Relaxed structures from a DFT study of Si on As's site at the intrinsic stacking fault on (111) in GaAs (F-43m)

They can include metastable forms, forms that only their symmetry keeps from distorting, and reference structures, such as a clean host or a free molecule. Many lattices were held, and may come from another functional. Learned potentials proposed many of the starting structures, and made any amorphous part.

A periodic cell with the fault and a point defect at one site (95 As, 96 Ga and 1 Si atoms, charge -1), relaxed in r2SCAN:
192
Lattice="12.0318 -6.9465 0 0 13.8931 0 0 0 26.2312" pbc="T T T"
As 6.013 -3.472 2.438
As 10.026 -3.474 2.439
As 0 -0.001 2.44
As 4.011 0 2.439
As 8.021 0 2.441
As 2.006 3.472 2.439
As 6.019 3.474 2.438
As 10.027 3.473 2.439
As 0 6.943 2.438
As 4.011 6.946 2.441
As 8.022 6.946 2.439
As 2.005 10.419 2.439
Ga 8.019 -4.63 3.259
Ga 2.006 -1.158 3.263
Ga 6.015 -1.158 3.263
Ga 10.027 -1.16 3.263
Ga 0 2.315 3.264
Ga 4.014 2.317 3.258
Ga 8.023 2.316 3.263
Ga 2.006 5.787 3.264
Ga 6.017 5.789 3.263
Ga 10.027 5.788 3.264
Ga 0 9.258 3.259
Ga 4.01 9.262 3.263
As 8.018 -4.63 5.709
As 2.004 -1.157 5.714
As 6.014 -1.157 5.717
As 10.026 -1.16 5.717
As 0 2.313 5.714
As 4.013 2.317 5.709
As 8.022 2.316 5.717
As 2.004 5.786 5.717
As 6.017 5.789 5.717
As 10.028 5.789 5.715
As 0 9.258 5.709
As 4.009 9.262 5.717
Ga 10.022 -5.786 6.54
Ga 4.007 -2.314 6.542
Ga 8.019 -2.317 6.538
Ga 2.01 1.16 6.539
Ga 6.016 1.16 6.538
Ga 10.028 1.156 6.538
Ga 0 4.626 6.542
Ga 4.012 4.63 6.538
Ga 8.025 4.633 6.542
Ga 2.003 8.103 6.538
Ga 6.016 8.106 6.538
Ga 0 11.571 6.54
As 10.038 -5.796 8.978
As 4.005 -2.313 8.993
As 8.022 -2.317 8.989
As 1.994 1.151 8.978
As 6.013 1.158 8.989
As 10.027 1.16 8.989
As 0 4.624 8.993
As 4.009 4.629 8.989
As 8.026 4.634 8.993
As 2.004 8.106 8.989
As 6.018 8.104 8.989
As 0 11.591 8.978
Ga 6.012 -3.471 9.812
Ga 10.024 -3.487 9.819
Ga 4 0.008 9.82
Ga 8.021 0 9.81
Ga 2.007 3.46 9.82
Ga 6.019 3.476 9.812
Ga 10.039 3.478 9.819
Ga 0 6.942 9.812
Ga 4.011 6.946 9.81
Ga 8.031 6.955 9.819
Ga 1.993 10.424 9.819
Ga 0 0 9.89
As 6.013 -3.472 12.279
As 10.015 -3.482 12.285
Si 0 -0.001 12.277
As 4.009 0.013 12.285
As 8.021 0 12.276
As 2.016 3.465 12.285
As 6.018 3.474 12.279
As 10.039 3.467 12.285
As 0 6.943 12.279
As 4.011 6.946 12.276
As 8.023 6.96 12.285
As 1.992 10.414 12.285
Ga 4 -2.311 13.084
Ga 8.023 -2.315 13.092
Ga 1.94 1.12 13.075
Ga 6.015 1.154 13.092
Ga 10.024 1.159 13.092
Ga -0.001 4.619 13.084
Ga 4.007 4.632 13.092
Ga 8.03 4.636 13.084
Ga 2.007 8.105 13.092
Ga 6.015 8.101 13.092
Ga 10.09 8.066 13.075
Ga -0.001 11.651 13.075
As 10.023 -5.787 15.561
As 4.008 -2.314 15.561
As 8.023 -2.316 15.566
As 2.01 1.16 15.562
As 6.016 1.158 15.566
As 10.027 1.158 15.566
As 0.001 4.627 15.562
As 4.011 4.63 15.566
As 8.025 4.633 15.562
As 2.006 8.105 15.566
As 6.017 8.104 15.566
As 0.001 11.572 15.562
Ga 6.013 -3.471 16.379
Ga 10.028 -3.481 16.383
Ga 0.001 0 16.376
Ga 4.005 0.004 16.383
Ga 8.022 0 16.382
Ga 2.006 3.465 16.383
Ga 6.021 3.476 16.379
Ga 10.034 3.478 16.383
Ga 0.001 6.942 16.379
Ga 4.012 6.947 16.382
Ga 8.029 6.951 16.383
Ga 1.999 10.424 16.383
As 6.017 -3.473 18.84
As 10.028 -3.471 18.843
As 0.001 0 18.84
As 4.013 -0.002 18.843
As 8.022 0 18.842
As 2.005 3.475 18.844
As 6.017 3.473 18.841
As 10.025 3.472 18.843
As 0.001 6.947 18.841
As 4.011 6.947 18.842
As 8.02 6.945 18.843
As 2.008 10.419 18.843
Ga 8.023 -4.632 19.657
Ga 2.004 -1.156 19.659
Ga 6.017 -1.158 19.66
Ga 10.029 -1.157 19.66
Ga 0.001 2.313 19.658
Ga 4.011 2.315 19.657
Ga 8.022 2.316 19.66
Ga 2.006 5.789 19.66
Ga 6.017 5.788 19.66
Ga 10.03 5.79 19.658
Ga 0.001 9.263 19.657
Ga 4.013 9.263 19.66
As 8.022 -4.631 22.117
As 2.006 -1.158 22.118
As 6.017 -1.158 22.119
As 10.027 -1.157 22.119
As 0.001 2.315 22.118
As 4.012 2.315 22.118
As 8.022 2.315 22.12
As 2.006 5.789 22.119
As 6.016 5.788 22.119
As 10.027 5.788 22.118
As 0.001 9.262 22.118
As 4.012 9.261 22.119
Ga 10.028 -5.789 22.937
Ga 4.012 -2.316 22.937
Ga 8.023 -2.316 22.938
Ga 2.006 1.157 22.937
Ga 6.017 1.157 22.939
Ga 10.028 1.158 22.939
Ga 0.001 4.63 22.937
Ga 4.012 4.63 22.939
Ga 8.022 4.631 22.937
Ga 2.006 8.104 22.939
Ga 6.018 8.104 22.938
Ga 0.001 11.578 22.937
As 10.027 -5.789 25.394
As 4.011 -2.316 25.394
As 8.022 -2.316 25.395
As 2.006 1.157 25.395
As 6.017 1.157 25.396
As 10.027 1.157 25.396
As 0.001 4.63 25.394
As 4.011 4.631 25.395
As 8.023 4.631 25.394
As 2.006 8.103 25.396
As 6.017 8.104 25.395
As 0.001 11.577 25.394
Ga 6.016 -3.473 26.215
Ga 10.027 -3.474 26.216
Ga 0.001 0 26.217
Ga 4.012 0 26.216
Ga 8.022 0 26.217
Ga 2.006 3.473 26.216
Ga 6.018 3.474 26.215
Ga 10.028 3.473 26.216
Ga 0.001 6.944 26.215
Ga 4.012 6.946 26.217
Ga 8.022 6.946 26.216
Ga 2.006 10.419 26.216

A periodic cell with the fault and a point defect at one site (95 As, 96 Ga and 1 Si atoms, charge -1), relaxed in r2SCAN:
192
Lattice="12.0318 -6.9465 0 0 13.8931 0 0 0 26.2312" pbc="T T T"
As 6.016 -3.473 2.437
As 10.027 -3.473 2.439
As 0 0 2.439
As 4.01 0 2.438
As 8.021 0 2.437
As 2.005 3.473 2.439
As 6.015 3.473 2.439
As 10.027 3.473 2.437
As 0 6.946 2.437
As 4.011 6.946 2.437
As 8.022 6.947 2.437
As 2.005 10.42 2.439
Ga 8.021 -4.63 3.258
Ga 2.005 -1.157 3.261
Ga 6.016 -1.158 3.259
Ga 10.026 -1.157 3.258
Ga 0.001 2.315 3.261
Ga 4.011 2.315 3.261
Ga 8.022 2.316 3.258
Ga 2.006 5.789 3.259
Ga 6.017 5.789 3.258
Ga 10.027 5.789 3.259
Ga 0 9.261 3.259
Ga 4.011 9.261 3.258
As 8.02 -4.63 5.713
As 2.006 -1.157 5.715
As 6.016 -1.158 5.714
As 10.026 -1.157 5.713
As 0.001 2.315 5.715
As 4.01 2.315 5.715
As 8.023 2.316 5.713
As 2.006 5.788 5.714
As 6.018 5.789 5.713
As 10.027 5.789 5.714
As 0.001 9.261 5.713
As 4.011 9.261 5.713
Ga 10.026 -5.788 6.535
Ga 8.021 -2.315 6.537
Ga 2.006 1.158 6.543
Ga 6.018 1.159 6.535
Ga 10.027 1.158 6.537
Ga -0.001 4.632 6.535
Ga 4.013 4.631 6.535
Ga 8.022 4.631 6.538
Ga 2.006 8.104 6.538
Ga 6.016 8.105 6.537
Ga 0.001 11.576 6.536
Ga 4.011 11.576 6.535
As 10.026 -5.788 8.985
As 8.022 -2.316 8.989
As 2.006 1.158 8.991
As 6.017 1.159 8.985
As 10.027 1.157 8.989
As -0.001 4.631 8.985
As 4.012 4.631 8.985
As 8.021 4.63 8.99
As 2.006 8.104 8.99
As 6.016 8.104 8.989
As 0.001 11.576 8.986
As 4.011 11.576 8.985
Ga 6.016 -3.472 9.818
Ga 10.028 -3.474 9.82
Ga 4.015 -0.003 9.817
Ga 8.021 0 9.818
Ga 2.006 3.478 9.818
Ga 6.015 3.472 9.821
Ga 10.028 3.474 9.817
Ga 0.001 6.945 9.818
Ga 4.011 6.945 9.818
Ga 8.023 6.947 9.817
Ga 12.029 6.944 9.818
Ga 2.006 10.421 9.82
As 6.015 -3.472 12.281
As 10.032 -3.477 12.283
As 0.011 0.006 12.27
As 3.999 0.006 12.268
As 8.019 0.001 12.281
As 2.005 3.46 12.269
As 6.01 3.47 12.284
As 10.028 3.474 12.28
As 0 6.944 12.281
As 4.01 6.944 12.281
As 8.023 6.947 12.28
As 2.005 10.426 12.283
Ga 4.013 -2.303 13.113
Ga 8.024 -2.318 13.105
Ga 6.004 1.149 13.113
Ga 10.026 1.157 13.106
Ga 0.012 4.626 13.113
Ga 3.997 4.625 13.113
Ga 8.017 4.628 13.105
Ga 12.029 4.643 13.113
Ga 2.005 8.108 13.106
Ga 6.015 8.104 13.105
Ga 10.036 8.095 13.113
Ga 2.004 1.157 13.182
As 4.021 -2.307 15.579
As 8.024 -2.317 15.572
As 6.014 1.144 15.578
Si 2.005 1.158 15.57
As 10.027 1.157 15.571
As 0.014 4.635 15.579
As 3.998 4.637 15.578
As 8.02 4.63 15.572
As 12.021 4.64 15.579
As 2.006 8.107 15.572
As 6.016 8.105 15.571
As 10.029 8.091 15.578
Ga 6.014 -3.473 16.38
Ga 10.036 -3.478 16.371
Ga 0.066 0.038 16.363
Ga 3.947 0.038 16.362
Ga 8.021 0.003 16.38
Ga 2.006 3.399 16.362
Ga 6.007 3.468 16.371
Ga 10.03 3.473 16.38
Ga -0.001 6.944 16.381
Ga 4.014 6.945 16.38
Ga 8.023 6.95 16.38
Ga 2.006 10.431 16.371
As 6.018 -3.472 18.841
As 10.032 -3.477 18.835
As 4.02 -0.005 18.834
As 8.02 -0.002 18.841
As 2.005 3.484 18.835
As 6.01 3.47 18.835
As 10.025 3.475 18.841
As 0.002 6.947 18.842
As 4.008 6.947 18.841
As 8.022 6.944 18.841
As 12.023 6.941 18.836
As 2.005 10.427 18.836
Ga 2.006 -1.144 19.65
Ga 4 2.309 19.649
Ga 8.025 -4.63 19.651
Ga 6.011 -1.155 19.661
Ga 10.028 -1.161 19.651
Ga 0.012 2.309 19.65
Ga 8.018 2.316 19.651
Ga 2.005 5.783 19.661
Ga 6.015 5.785 19.65
Ga 10.031 5.792 19.661
Ga 0.002 9.265 19.651
Ga 4.009 9.265 19.651
As 8.023 -4.631 22.114
As 2.005 -1.158 22.114
As 6.019 -1.159 22.121
As 10.027 -1.159 22.114
As 0 2.316 22.114
As 4.01 2.316 22.114
As 8.019 2.315 22.114
As 2.005 5.793 22.122
As 6.015 5.787 22.114
As 10.023 5.787 22.122
As 0.001 9.264 22.114
As 4.01 9.264 22.114
Ga 10.028 -5.789 22.933
Ga 4.01 -2.314 22.933
Ga 8.023 -2.317 22.935
Ga 2.005 1.158 22.932
Ga 6.014 1.158 22.933
Ga 10.027 1.158 22.929
Ga 0.001 4.63 22.933
Ga 4.01 4.63 22.933
Ga 8.019 4.63 22.935
Ga 2.005 8.107 22.935
Ga 6.016 8.105 22.929
Ga 0.001 11.579 22.933
As 10.027 -5.788 25.393
As 4.01 -2.315 25.393
As 8.023 -2.316 25.394
As 2.005 1.158 25.392
As 6.015 1.158 25.393
As 10.027 1.158 25.39
As 0 4.631 25.393
As 4.011 4.631 25.393
As 8.019 4.63 25.394
As 2.005 8.106 25.395
As 6.016 8.105 25.39
As 0 11.578 25.393
Ga 6.016 -3.473 26.211
Ga 10.028 -3.474 26.214
Ga 0 0 26.213
Ga 4.01 0 26.212
Ga 8.021 0 26.211
Ga 2.005 3.473 26.212
Ga 6.015 3.473 26.214
Ga 10.027 3.473 26.211
Ga 0 6.947 26.211
Ga 4.011 6.947 26.211
Ga 8.021 6.947 26.211
Ga 2.005 10.421 26.214

A periodic cell with the fault and a point defect at one site (95 As, 96 Ga and 1 Si atoms, charge -1), relaxed in r2SCAN:
192
Lattice="12.0318 -6.9465 0 0 13.8931 0 0 0 26.2312" pbc="T T T"
As 6.014 -3.473 2.442
As 10.023 -3.472 2.435
As 0.002 0.001 2.442
As 4.008 0.001 2.442
As 8.019 0.001 2.442
As 2.005 3.471 2.442
As 6.019 3.475 2.435
As 10.028 3.474 2.442
As 0 6.944 2.442
As 4.01 6.944 2.442
As 8.023 6.947 2.442
As 2.005 10.416 2.435
Ga 8.02 -4.629 3.264
Ga 12.026 -4.628 3.267
Ga 6.013 -1.156 3.269
Ga 10.024 -1.158 3.264
Ga 4.016 2.319 3.267
Ga 8.022 2.318 3.264
Ga 2.005 5.785 3.269
Ga 6.018 5.788 3.264
Ga 10.03 5.791 3.268
Ga 0.001 9.26 3.264
Ga 4.009 9.26 3.264
Ga 2.005 12.729 3.267
As 8.023 -4.63 5.716
As 6.009 -1.154 5.72
As 10.027 -1.159 5.716
As 2.005 -1.145 5.708
As 0.012 2.309 5.708
As 4 2.309 5.708
As 8.02 2.316 5.716
As 2.005 5.781 5.721
As 6.015 5.787 5.716
As 10.033 5.793 5.72
As 0.001 9.263 5.716
As 4.009 9.263 5.716
Ga 10.036 -5.779 6.541
Ga 8.016 -2.313 6.534
Ga 12.028 -2.328 6.542
Ga 6.007 1.168 6.542
Ga 10.027 1.158 6.531
Ga 4.014 4.618 6.542
Ga 8.026 4.634 6.534
Ga 2.005 8.099 6.534
Ga 6.016 8.105 6.531
Ga 0.013 11.581 6.542
Ga 3.998 11.581 6.542
Ga 2.006 1.158 6.612
As 4.02 -2.307 8.994
As 8.023 -2.316 8.988
As 6.014 1.146 8.994
Si 2.006 1.158 8.987
As 10.027 1.158 8.984
As 0.012 4.635 8.994
As 3.999 4.636 8.994
As 8.02 4.63 8.988
As 12.023 4.639 8.994
As 2.006 8.107 8.988
As 6.016 8.105 8.984
As 10.029 8.093 8.994
Ga 10.036 -3.478 9.793
Ga 0.064 0.037 9.778
Ga 3.948 0.037 9.779
Ga 8.021 0.004 9.797
Ga 12.03 -0.002 9.797
Ga 2.006 3.4 9.779
Ga 6.007 3.469 9.792
Ga 10.03 3.472 9.797
Ga 4.014 6.945 9.798
Ga 8.022 6.951 9.797
Ga 2.006 10.431 9.793
Ga 6.013 10.419 9.798
As 6.015 -3.473 12.272
As 10.03 -3.475 12.27
As 4.015 -0.003 12.267
As 8.02 0.001 12.272
As 2.005 3.479 12.267
As 6.013 3.472 12.27
As 10.028 3.474 12.272
As 0 6.946 12.272
As 4.011 6.945 12.272
As 8.022 6.947 12.272
As 12.027 6.944 12.267
As 2.006 10.424 12.27
Ga 10.034 -5.793 13.095
Ga 4.011 -2.307 13.096
Ga 8.024 -2.317 13.091
Ga 2.005 1.158 13.086
Ga 6.008 1.153 13.095
Ga 10.026 1.158 13.092
Ga 0.007 4.627 13.096
Ga 4.003 4.626 13.095
Ga 8.017 4.629 13.091
Ga 2.005 8.108 13.091
Ga 6.016 8.104 13.092
Ga 0 11.586 13.095
As 10.027 -5.787 15.569
As 4.011 -2.316 15.569
As 8.022 -2.315 15.565
As 2.006 1.158 15.563
As 6.017 1.16 15.569
As 10.027 1.158 15.565
As 0 4.632 15.569
As 4.013 4.631 15.569
As 8.022 4.632 15.565
As 2.006 8.105 15.565
As 6.017 8.105 15.566
As 0.002 11.577 15.569
Ga 6.017 -3.472 16.385
Ga 10.027 -3.472 16.387
Ga 0.003 0.002 16.385
Ga 4.01 0.002 16.385
Ga 8.022 0.001 16.385
Ga 2.007 3.472 16.385
Ga 6.018 3.475 16.388
Ga 10.028 3.474 16.385
Ga 0.001 6.947 16.386
Ga 4.012 6.947 16.385
Ga 8.023 6.947 16.385
Ga 2.007 10.419 16.387
As 6.017 -3.473 18.844
As 10.027 -3.473 18.845
As 0 0 18.843
As 4.011 0 18.843
As 8.022 0 18.844
As 2.006 3.473 18.843
As 6.016 3.473 18.846
As 10.026 3.473 18.844
As 0 6.947 18.844
As 4.011 6.947 18.844
As 8.021 6.946 18.844
As 2.006 10.42 18.846
Ga 8.022 -4.631 19.663
Ga 2.006 -1.157 19.663
Ga 6.016 -1.157 19.662
Ga 10.028 -1.157 19.663
Ga 0.001 2.315 19.663
Ga 4.011 2.316 19.664
Ga 8.022 2.315 19.663
Ga 2.006 5.789 19.662
Ga 6.016 5.789 19.663
Ga 10.028 5.789 19.662
Ga 0 9.263 19.663
Ga 4.012 9.263 19.663
As 8.021 -4.631 22.12
As 2.006 -1.157 22.121
As 6.015 -1.157 22.119
As 10.026 -1.158 22.121
As 0 2.316 22.121
As 4.01 2.315 22.121
As 8.021 2.315 22.121
As 2.005 5.788 22.119
As 6.016 5.789 22.121
As 10.027 5.789 22.119
As 0 9.262 22.121
As 4.011 9.262 22.121
Ga 10.027 -5.789 22.941
Ga 4.011 -2.315 22.942
Ga 8.02 -2.315 22.94
Ga 2.005 1.158 22.944
Ga 6.016 1.158 22.942
Ga 10.027 1.158 22.943
Ga 0 4.631 22.942
Ga 4.011 4.631 22.942
Ga 8.022 4.632 22.94
Ga 2.005 8.103 22.94
Ga 6.016 8.105 22.943
Ga 0 11.578 22.942
As 10.027 -5.788 25.396
As 4.01 -2.316 25.396
As 8.018 -2.314 25.394
As 2.005 1.158 25.399
As 6.015 1.158 25.396
As 10.026 1.158 25.398
As -0.001 4.631 25.396
As 4.01 4.63 25.396
As 8.023 4.632 25.394
As 2.005 8.101 25.394
As 6.015 8.104 25.398
As 0 11.578 25.396
Ga 6.015 -3.473 26.22
Ga 10.023 -3.472 26.216
Ga -0.001 0 26.222
Ga 4.011 0 26.222
Ga 8.02 0 26.22
Ga 2.005 3.474 26.222
Ga 6.018 3.475 26.216
Ga 10.027 3.474 26.22
Ga 0 6.946 26.22
Ga 4.01 6.945 26.22
Ga 8.022 6.947 26.22
Ga 2.005 10.417 26.216

A periodic cell with the fault and a point defect at one site (95 As, 96 Ga and 1 Si atoms, charge -1), relaxed in r2SCAN:
192
Lattice="12.0318 -6.9465 0 0 13.8931 0 0 0 26.2312" pbc="T T T"
Ga 0.001 0.001 0.064
As 6.018 -3.473 2.44
As 10.038 -3.469 2.446
Si 0 0.001 2.439
As 4.008 -0.011 2.446
As 8.021 0.001 2.438
As 1.994 3.478 2.446
As 6.014 3.473 2.44
As 10.017 3.482 2.446
As 0 6.949 2.439
As 4.011 6.948 2.438
As 8.024 6.935 2.446
As 2.014 10.429 2.446
Ga 8.03 -4.635 3.239
Ga 6.015 -1.154 3.245
Ga 10.025 -1.16 3.245
Ga 1.941 -1.12 3.225
Ga 0.001 2.243 3.226
Ga 4.002 2.312 3.239
Ga 8.024 2.316 3.245
Ga 2.008 5.787 3.245
Ga 6.017 5.793 3.245
Ga 10.09 5.826 3.225
Ga 0 9.272 3.239
Ga 4.008 9.263 3.245
As 8.026 -4.633 5.704
As 2.014 -1.162 5.7
As 6.015 -1.159 5.708
As 10.028 -1.156 5.708
As 0 2.327 5.7
As 4.005 2.313 5.704
As 8.02 2.318 5.707
As 2.003 5.79 5.708
As 6.016 5.787 5.708
As 10.017 5.784 5.7
As 0 9.269 5.704
As 4.012 9.265 5.707
Ga 10.038 -5.795 6.516
Ga 4.006 -2.312 6.527
Ga 8.023 -2.317 6.518
Ga 1.994 1.152 6.516
Ga 6.014 1.159 6.518
Ga 10.028 1.161 6.518
Ga 0 4.626 6.527
Ga 4.009 4.629 6.518
Ga 8.026 4.635 6.527
Ga 2.004 8.107 6.518
Ga 6.018 8.106 6.518
Ga 0 11.592 6.516
As 10.027 -5.788 8.979
As 4.014 -2.316 8.986
As 8.022 -2.315 8.98
As 2.005 1.159 8.979
As 6.015 1.159 8.979
As 10.027 1.16 8.979
As 0 4.636 8.986
As 4.009 4.631 8.98
As 8.018 4.63 8.986
As 2.005 8.107 8.979
As 6.017 8.105 8.98
As 0 11.579 8.979
Ga 6.018 -3.473 9.806
Ga 10.027 -3.473 9.803
Ga 0 0.001 9.803
Ga 4.009 0.001 9.803
Ga 8.021 0.001 9.801
Ga 2.005 3.473 9.803
Ga 6.014 3.473 9.805
Ga 10.027 3.476 9.803
Ga 0 6.95 9.806
Ga 4.011 6.948 9.801
Ga 8.023 6.948 9.803
Ga 2.005 10.422 9.804
As 6.017 -3.473 12.277
As 10.026 -3.473 12.275
As 0 0.001 12.275
As 4.01 0.001 12.275
As 8.021 0.001 12.273
As 2.006 3.474 12.275
As 6.015 3.474 12.277
As 10.027 3.474 12.275
As 0 6.949 12.277
As 4.01 6.947 12.273
As 8.021 6.948 12.275
As 2.005 10.421 12.275
Ga 10.026 -5.789 13.103
Ga 4.01 -2.315 13.101
Ga 8.021 -2.315 13.103
Ga 2.004 1.158 13.103
Ga 6.015 1.158 13.103
Ga 10.025 1.159 13.103
Ga -0.001 4.631 13.101
Ga 4.01 4.632 13.103
Ga 8.021 4.632 13.101
Ga 2.005 8.105 13.103
Ga 6.015 8.104 13.103
Ga -0.001 11.579 13.103
As 10.027 -5.788 15.572
As 4.01 -2.314 15.569
As 8.021 -2.314 15.571
As 2.005 1.159 15.572
As 6.016 1.158 15.571
As 10.026 1.159 15.571
As 0 4.631 15.569
As 4.011 4.633 15.571
As 8.022 4.632 15.569
As 2.006 8.105 15.571
As 6.016 8.105 15.571
As 0 11.579 15.572
Ga 6.015 -3.471 16.393
Ga 10.027 -3.472 16.394
Ga 0 0.001 16.397
Ga 4.011 0.001 16.394
Ga 8.022 0.001 16.396
Ga 2.005 3.475 16.394
Ga 6.017 3.475 16.392
Ga 10.026 3.475 16.394
Ga 0 6.947 16.392
Ga 4.011 6.948 16.396
Ga 8.022 6.947 16.394
Ga 2.006 10.421 16.394
As 6.014 -3.471 18.846
As 10.026 -3.473 18.847
As 4.01 0.001 18.847
As 8.021 0.001 18.849
As 2.005 3.474 18.847
As 6.018 3.475 18.845
As 10.026 3.475 18.847
As 0 6.945 18.845
As 4.01 6.948 18.849
As 8.021 6.948 18.847
As 2.005 10.421 18.847
As 0 0.001 18.85
Ga 8.019 -4.628 19.667
Ga 2.006 -1.157 19.673
Ga 6.015 -1.156 19.671
Ga 10.027 -1.158 19.671
Ga 0 2.317 19.673
Ga 4.013 2.318 19.667
Ga 8.022 2.317 19.671
Ga 2.005 5.789 19.671
Ga 6.017 5.79 19.671
Ga 10.026 5.79 19.673
Ga 0 9.26 19.666
Ga 4.01 9.264 19.671
As 8.018 -4.628 22.117
As 2.003 -1.156 22.125
As 6.014 -1.156 22.124
As 10.027 -1.159 22.124
As 0 2.314 22.125
As 4.014 2.318 22.117
As 8.023 2.318 22.124
As 2.005 5.787 22.124
As 6.018 5.791 22.124
As 10.028 5.791 22.124
As 0 9.26 22.117
As 4.009 9.264 22.124
Ga 10.021 -5.784 22.95
Ga 8.019 -2.315 22.946
Ga 2.011 1.162 22.95
Ga 6.017 1.161 22.946
Ga 10.028 1.157 22.946
Ga 4.013 4.632 22.946
Ga 2.004 8.104 22.946
Ga 6.015 8.108 22.946
Ga 0 11.572 22.949
Ga 4.008 -2.313 22.951
Ga 0 4.629 22.951
Ga 8.024 4.634 22.951
As 10.038 -5.795 25.391
As 4.005 -2.311 25.402
As 8.022 -2.316 25.398
As 1.994 1.152 25.391
As 6.014 1.159 25.398
As 10.028 1.159 25.397
As 0 4.624 25.402
As 4.01 4.631 25.398
As 8.027 4.635 25.402
As 2.004 8.106 25.398
As 6.017 8.106 25.398
As 0 11.591 25.39
Ga 6.012 -3.47 26.216
Ga 10.023 -3.485 26.224
Ga 4.002 0.01 26.224
Ga 8.021 0.001 26.214
Ga 2.009 3.462 26.223
Ga 6.02 3.477 26.216
Ga 10.039 3.477 26.223
Ga 0 6.942 26.216
Ga 4.011 6.948 26.214
Ga 8.03 6.957 26.223
Ga 1.993 10.424 26.223
